Relaxed structures from a DFT study of gaseous GaCl(NMe2); name: chloro(dimethylamido)gallium

They can include metastable forms and fragments. An ion may have rearranged or come apart. Learned potentials proposed many of the starting structures.

The neutral form of GaCl(NMe2) (2 C, 1 Cl, 1 Ga, 6 H and 1 N atoms, doublet), relaxed in ωB97X-D3(BJ):
11
pbc="F F F"
Ga -0.234 -2.094 -0.071
Cl -1.293 -2.821 1.678
C 0.721 0.363 -1.244
N 0.042 -0.292 -0.145
C -0.4 0.619 0.894
H 0.066 1.095 -1.738
H 1.035 -0.366 -1.995
H 1.616 0.898 -0.899
H 0.45 1.163 1.33
H -1.103 1.362 0.494
H -0.901 0.073 1.695

The cation of GaCl(NMe2) (2 C, 1 Cl, 1 Ga, 6 H and 1 N atoms, charge +1, singlet), relaxed in ωB97X-D3(BJ):
11
pbc="F F F"
Ga -0.447 -1.828 0.403
Cl -0.92 -3.752 0.834
C 0.648 0.212 -1.201
N -0.045 -0.176 0.037
C -0.367 0.934 0.947
H 0.022 0.904 -1.77
H 0.859 -0.657 -1.828
H 1.596 0.699 -0.956
H 0.553 1.44 1.251
H -1.022 1.646 0.439
H -0.877 0.577 1.845

The anion of GaCl(NMe2) (2 C, 1 Cl, 1 Ga, 6 H and 1 N atoms, charge -1, singlet), relaxed in ωB97X-D3(BJ):
11
pbc="F F F"
Ga -0.115 -2.248 -0.267
Cl -1.289 -2.582 1.811
C 0.706 0.366 -1.21
N 0.04 -0.323 -0.141
C -0.415 0.582 0.877
H 0.052 1.103 -1.716
H 1.046 -0.348 -1.971
H 1.596 0.93 -0.865
H 0.42 1.157 1.326
H -1.126 1.333 0.48
H -0.914 0.031 1.675
